Relaxed structures: I-42d CuAlS2(101) on I4mm BaSrTi2O6(100) [perovskite (110)]

3 cells of CuAlS2(101) on 2 of BaSrTi2O6(100), with [1-3-1] along [011]; the film is strained by +0.1% and −4.7% in the plane and +2.0% along its normal. The learned potential PET-MAD placed the film on the substrate, for up to three pairs of terminations. DFT then relaxed up to 6 Å on each side of the interface, with the rest of the substrate held and the rest of the film rigid, and the same atoms of each slab alone.

The strained slab of I-42d CuAlS2(101) alone (24 Al, 24 Cu and 48 S atoms), relaxed in r2SCAN+rVV10:
96
Lattice="5.5771 7.928 0 -5.5771 7.928 0 0 0 32" pbc="T T F"
S -1.803 6.74 6.837
S 3.773 9.383 6.838
S -1.804 12.025 6.838
S 0.292 4.027 7.841
S 0.292 9.312 7.841
S 0.293 14.598 7.841
Al 2.213 5.041 7.967
Al -3.364 7.683 7.967
Al 2.212 10.326 7.966
Al -1.272 5.435 8.529
Al 4.305 8.078 8.529
Al -1.272 10.72 8.529
S 2.538 6.813 9.23
S -3.039 9.456 9.23
S 2.538 12.098 9.23
Cu 0.794 2.914 9.758
Cu 0.794 8.199 9.758
Cu 0.794 13.485 9.758
S -0.823 1.391 10.386
S -0.823 6.676 10.387
S -0.823 11.961 10.386
Cu 3.048 5.437 10.96
Cu -2.529 8.08 10.96
Cu 3.048 10.722 10.96
S 1.335 4.075 11.645
S -4.242 6.717 11.645
S 1.335 9.36 11.645
Al -0.368 5.418 12.188
Al 5.209 8.06 12.188
Al -0.368 10.703 12.188
S -2.059 4.085 12.814
S 3.518 6.728 12.814
S -2.059 9.371 12.814
Al 1.825 2.776 13.417
Al -3.752 5.418 13.417
Al 1.826 8.061 13.417
S 0.148 1.407 13.967
S 0.148 6.692 13.967
S 0.148 11.978 13.967
Cu -1.525 2.808 14.623
Cu -1.525 8.094 14.623
Cu -1.525 13.379 14.623
S 2.361 4.035 15.207
S -3.216 6.678 15.207
S 2.361 9.321 15.207
Cu 0.697 5.473 15.809
Cu -4.88 8.115 15.809
Cu 0.697 10.758 15.809
S -0.971 4.059 16.444
S 4.606 6.702 16.444
S -0.971 9.344 16.444
Al -2.652 5.421 16.989
Al 2.925 8.064 16.989
Al -2.652 10.706 16.989
S 1.25 6.728 17.618
S -4.327 9.371 17.618
S 1.25 12.013 17.618
Al -0.442 2.776 18.221
Al -0.442 8.061 18.221
Al -0.442 13.346 18.221
S -2.12 6.692 18.771
S 3.458 9.335 18.771
S -2.12 11.978 18.771
Cu 1.784 5.451 19.427
Cu -3.793 8.094 19.427
Cu 1.784 10.736 19.427
S 0.093 4.036 20.01
S 0.093 9.321 20.01
S 0.093 14.606 20.01
Cu -1.598 5.455 20.608
Cu 3.979 8.097 20.608
Cu -1.598 10.74 20.608
S 2.299 6.687 21.254
S -3.278 9.329 21.254
S 2.299 11.972 21.254
Al 0.605 2.75 21.784
Al 0.605 8.035 21.784
Al 0.605 13.32 21.784
S -1.135 6.761 22.41
S 4.442 9.403 22.41
S -1.135 12.046 22.41
Al 2.798 5.5 23.149
Al -2.779 8.143 23.149
Al 2.798 10.785 23.149
S 0.991 4.163 23.507
S -4.586 6.805 23.507
S 0.991 9.448 23.507
Cu -1.041 5.091 23.883
Cu 4.536 7.734 23.883
Cu -1.041 10.376 23.883
Cu -3.521 5.265 24.505
Cu 2.056 7.908 24.505
Cu -3.521 10.55 24.505
S -2.249 3.707 25.135
S 3.328 6.349 25.135
S -2.249 8.992 25.135

The interface (24 Al, 14 Ba, 24 Cu, 84 O, 48 S, 14 Sr and 28 Ti atoms), relaxed in r2SCAN+rVV10:
236
Lattice="5.5771 7.928 0 -5.5771 7.928 0 0 0 51.84" pbc="T T F"
O 1.207 2.054 6.52
O -1.24 5.779 6.52
O 1.207 9.982 6.52
O -1.24 13.707 6.52
Ba -0.003 7.88 7.442
Ba -0.003 15.808 7.442
O -2.807 7.865 7.565
O 2.77 7.865 7.565
Sr -0.029 3.917 7.691
Ti -2.537 5.895 7.688
Ti 3.04 5.895 7.688
Ti -3.065 9.891 7.681
Ti 2.512 9.891 7.681
O -2.773 11.822 7.679
Sr -0.03 11.845 7.691
O 2.804 11.822 7.679
O -1.236 1.905 8.895
O 1.213 5.858 8.874
O -1.236 9.833 8.895
O 1.213 13.786 8.874
O -1.515 5.955 9.175
O 4.062 5.955 9.175
O -4.08 9.794 9.17
O 1.497 9.794 9.17
Ti -0.062 1.982 10.405
O -0.011 3.871 10.401
Ti 0.052 5.98 10.402
O 0.016 7.843 10.413
Sr -2.781 7.917 10.437
Sr 2.796 7.917 10.437
Ti -0.062 9.91 10.405
O -0.011 11.799 10.401
Ba -2.803 11.859 10.446
Ba 2.774 11.859 10.446
Ti 0.052 13.908 10.402
O 0.016 15.771 10.413
O -1.391 5.872 11.815
O 1.391 5.872 11.815
O -4.179 9.836 11.808
O -1.398 9.836 11.808
O 1.398 9.836 11.808
O 4.179 9.836 11.808
O -1.391 13.8 11.815
O 1.391 13.8 11.815
Sr 0 3.954 13.206
Ti -2.788 5.948 13.206
Ti 2.788 5.948 13.206
O -2.788 7.844 13.206
O 2.788 7.844 13.206
Ba 0 7.895 13.206
Ti -2.788 9.912 13.206
Ti 2.788 9.912 13.206
O -2.788 11.808 13.206
O 2.788 11.808 13.206
Sr 0 11.882 13.206
Ba 0 15.823 13.206
O -1.391 5.872 14.596
O 1.391 5.872 14.596
O -4.179 9.836 14.604
O -1.398 9.836 14.604
O 1.398 9.836 14.604
O 4.179 9.836 14.604
O -1.391 13.8 14.596
O 1.391 13.8 14.596
Ti 0 1.984 15.994
O 0 3.88 15.994
Ti 0 5.948 15.994
O 0 7.844 15.994
Sr -2.788 7.918 15.994
Sr 2.788 7.918 15.994
Ti 0 9.912 15.994
O 0 11.808 15.994
Ba -2.788 11.859 15.994
Ba 2.788 11.859 15.994
Ti 0 13.876 15.994
O 0 15.772 15.994
O -1.391 5.872 17.392
O 1.391 5.872 17.392
O -4.179 9.836 17.385
O -1.398 9.836 17.385
O 1.398 9.836 17.385
O 4.179 9.836 17.385
O -1.391 13.8 17.392
O 1.391 13.8 17.392
Sr 0 3.954 18.783
Ti -2.788 5.948 18.783
Ti 2.788 5.948 18.783
O -2.788 7.844 18.783
O 2.788 7.844 18.783
Ba 0 7.895 18.783
Ti -2.788 9.912 18.783
Ti 2.788 9.912 18.783
O -2.788 11.808 18.783
O 2.788 11.808 18.783
Sr 0 11.882 18.783
Ba 0 15.823 18.783
O 1.36 5.866 20.097
O 1.365 13.788 20.109
O -1.43 5.896 20.241
O -4.141 9.815 20.247
O -1.389 9.836 20.162
O 1.437 9.809 20.236
O 4.208 9.841 20.158
O -1.421 13.827 20.225
O 0.024 3.869 21.545
Sr -2.791 7.907 21.538
O 0 11.79 21.537
Ba 2.811 11.831 21.541
Ba -2.775 11.863 21.51
Ti 0.021 2.004 21.577
Ti -0.048 5.985 21.601
O -0.033 7.858 21.602
Sr 2.791 7.95 21.553
Ti 0.056 9.911 21.59
Ti -0.032 13.907 21.563
O 0.023 15.773 21.588
O 1.568 5.958 22.71
O -4.058 5.847 22.758
O 4.127 9.825 22.869
O -1.435 9.859 22.93
O -1.145 5.815 23.147
O 1.248 9.88 23.115
O -1.172 13.776 23.113
O 1.206 1.956 23.172
Ti -2.973 5.885 24.207
Ti 2.611 5.977 24.173
O -2.794 7.753 24.158
Ti -2.726 9.969 24.217
O -2.692 3.886 24.276
O 2.844 7.895 24.251
Ti 3.022 9.9 24.34
Sr -0.001 11.833 24.278
O -2.78 11.889 24.306
Sr -0.007 3.94 24.471
Ba -0.082 8.02 24.639
Ba 0.014 15.782 24.554
O 1.326 6.039 25.37
O 1.319 13.58 25.449
O -1.381 1.973 25.671
O -1.896 9.7 25.747
Cu -3.175 9.174 27.002
Cu 1.531 12.478 27.03
S 0.765 10.405 27.056
Cu 1.555 6.351 27.349
S 0.12 4.662 27.398
S -4.94 8.034 27.494
Cu 4.424 9.439 27.639
Cu -0.697 11.64 28.249
Cu -0.884 6.33 28.441
S 2.737 7.828 28.454
S -2.906 5.362 28.747
S -2.726 10.656 28.731
Al 1.125 9.322 28.993
Al 0.947 3.829 29.238
Al -4.546 6.8 29.252
S -0.601 8.046 29.747
S -0.792 2.5 29.768
S -0.645 13.301 29.758
Al 3.132 6.586 30.328
Al -2.381 3.94 30.421
Al -2.33 9.301 30.457
S 1.47 5.217 30.949
S 1.5 10.503 30.899
S -4.029 7.992 31.066
Cu -0.197 6.662 31.536
Cu -0.157 11.953 31.533
Cu -0.269 1.327 31.627
S -1.878 5.231 32.195
S 3.641 7.815 32.163
S -1.839 10.563 32.235
Cu 1.979 4.001 32.793
Cu -3.598 6.644 32.793
Cu 1.98 9.287 32.793
S 0.311 2.587 33.428
S 0.311 7.873 33.428
S 0.311 13.158 33.428
Al -1.37 3.95 33.973
Al 4.207 6.592 33.973
Al -1.37 9.235 33.973
S 2.532 5.256 34.602
S -3.045 7.899 34.602
S 2.532 10.542 34.602
Al 0.84 1.304 35.205
Al 0.84 6.589 35.205
Al 0.84 11.875 35.205
S -0.838 5.221 35.755
S 4.74 7.864 35.755
S -0.837 10.506 35.755
Cu -2.511 6.622 36.411
Cu 3.066 9.265 36.411
Cu -2.511 11.908 36.411
S 1.375 2.564 36.994
S 1.375 7.849 36.994
S 1.375 13.135 36.994
Cu -0.288 4.001 37.596
Cu -0.288 9.287 37.596
Cu -0.288 14.572 37.596
S 3.62 5.23 38.232
S -1.957 7.873 38.232
S 3.62 10.515 38.232
Al 1.94 6.592 38.777
Al -3.638 9.235 38.777
Al 1.939 11.877 38.777
S 0.264 5.256 39.406
S -5.313 7.899 39.406
S 0.264 10.542 39.406
Al -1.428 6.589 40.009
Al 4.149 9.232 40.009
Al -1.428 11.875 40.009
S -3.132 5.248 40.545
S 2.446 7.89 40.545
S -3.132 10.533 40.545
Cu 0.734 3.935 41.26
Cu 0.733 9.221 41.26
Cu 0.734 14.506 41.26
S -0.996 2.57 41.809
S -0.996 7.855 41.809
S -0.996 13.14 41.809
Cu -2.609 4.129 42.452
Cu 2.968 6.771 42.452
Cu -2.609 9.414 42.452
S 1.25 5.342 42.956
S -4.327 7.985 42.956
S 1.25 10.628 42.956
Al -0.521 1.315 43.654
Al -0.521 6.6 43.654
Al -0.521 11.885 43.654
Al 1.571 3.551 44.191
Al -4.006 6.193 44.191
Al 1.571 8.836 44.191
S -2.081 5.202 44.372
S 3.496 7.844 44.372
S -2.081 10.487 44.372
S 0.01 2.629 45.334
S 0.01 7.915 45.334
S 0.01 13.2 45.334

The strained slab of I-42d CuAlS2(101) alone (24 Al, 24 Cu and 48 S atoms), relaxed in r2SCAN+rVV10:
96
Lattice="5.5771 7.928 0 -5.5771 7.928 0 0 0 32" pbc="T T F"
S 0.428 4.911 6.867
S -5.149 7.554 6.867
S 0.428 10.196 6.867
Cu 1.71 6.479 7.444
Cu -3.867 9.121 7.443
Cu 1.71 11.764 7.443
Cu -0.775 6.323 8.108
Cu 4.802 8.966 8.109
Cu -0.775 11.608 8.108
S -2.805 5.36 8.483
S 2.772 8.003 8.483
S -2.805 10.645 8.483
Al 0.978 4.067 8.85
Al -4.599 6.71 8.85
Al 0.978 9.352 8.85
S -0.665 2.691 9.588
S -0.665 7.976 9.588
S -0.665 13.262 9.588
Al -2.406 3.966 10.225
Al 3.171 6.608 10.225
Al -2.406 9.251 10.225
S 1.491 5.241 10.741
S -4.086 7.884 10.741
S 1.492 10.526 10.741
Cu -0.192 1.356 11.374
Cu -0.192 6.641 11.374
Cu -0.192 11.926 11.374
S -1.891 5.24 12
S 3.686 7.883 12
S -1.891 10.525 12
Cu 1.968 4.011 12.59
Cu -3.609 6.654 12.59
Cu 1.968 9.296 12.59
S 0.3 2.597 13.226
S 0.3 7.883 13.226
S 0.3 13.168 13.226
Al -1.381 3.959 13.77
Al 4.196 6.602 13.77
Al -1.381 9.245 13.77
S 2.521 5.266 14.399
S -3.056 7.909 14.399
S 2.521 10.552 14.399
Al 0.829 1.314 15.002
Al 0.829 6.599 15.002
Al 0.829 11.885 15.002
S -0.849 5.231 15.552
S 4.728 7.873 15.552
S -0.849 10.516 15.552
Cu -2.522 6.632 16.208
Cu 3.055 9.275 16.208
Cu -2.522 11.917 16.208
S 1.364 2.574 16.792
S 1.364 7.859 16.792
S 1.364 13.145 16.792
Cu -0.299 4.011 17.394
Cu -0.299 9.296 17.394
Cu -0.299 14.582 17.394
S 3.609 5.24 18.03
S -1.968 7.883 18.03
S 3.609 10.525 18.03
Al 1.928 6.602 18.574
Al -3.649 9.245 18.574
Al 1.928 11.887 18.574
S 0.253 5.266 19.203
S -5.324 7.909 19.203
S 0.253 10.552 19.203
Al -1.439 6.599 19.806
Al 4.138 9.242 19.806
Al -1.439 11.885 19.806
S -3.143 5.257 20.343
S 2.434 7.9 20.343
S -3.143 10.543 20.343
Cu 0.722 3.945 21.058
Cu 0.722 9.231 21.058
Cu 0.722 14.516 21.058
S -1.008 2.58 21.606
S -1.008 7.865 21.606
S -1.008 13.15 21.606
Cu -2.62 4.138 22.249
Cu 2.957 6.781 22.249
Cu -2.62 9.424 22.249
S 1.239 5.352 22.753
S -4.338 7.995 22.753
S 1.239 10.637 22.753
Al -0.532 1.324 23.451
Al -0.532 6.61 23.451
Al -0.532 11.895 23.451
Al 1.56 3.56 23.988
Al -4.017 6.203 23.988
Al 1.56 8.846 23.988
S -2.092 5.211 24.169
S 3.485 7.854 24.169
S -2.092 10.497 24.169
S -0.001 2.639 25.131
S -0.001 7.924 25.131
S -0.001 13.21 25.131
